Relaxed crystal structures

Fe7Ge (I4/mmm), relaxed in r2SCAN:
{"group": "I4/mmm", "cell": {"a": 3.524, "c": 15.64}, "sites": [["Fe", "2a", 0, 0, 0], ["Fe", "4e", 0, 0, 0.2478], ["Fe", "8g", 0, 0.5, 0.1233], ["Ge", "2b", 0, 0, 0.5]]}
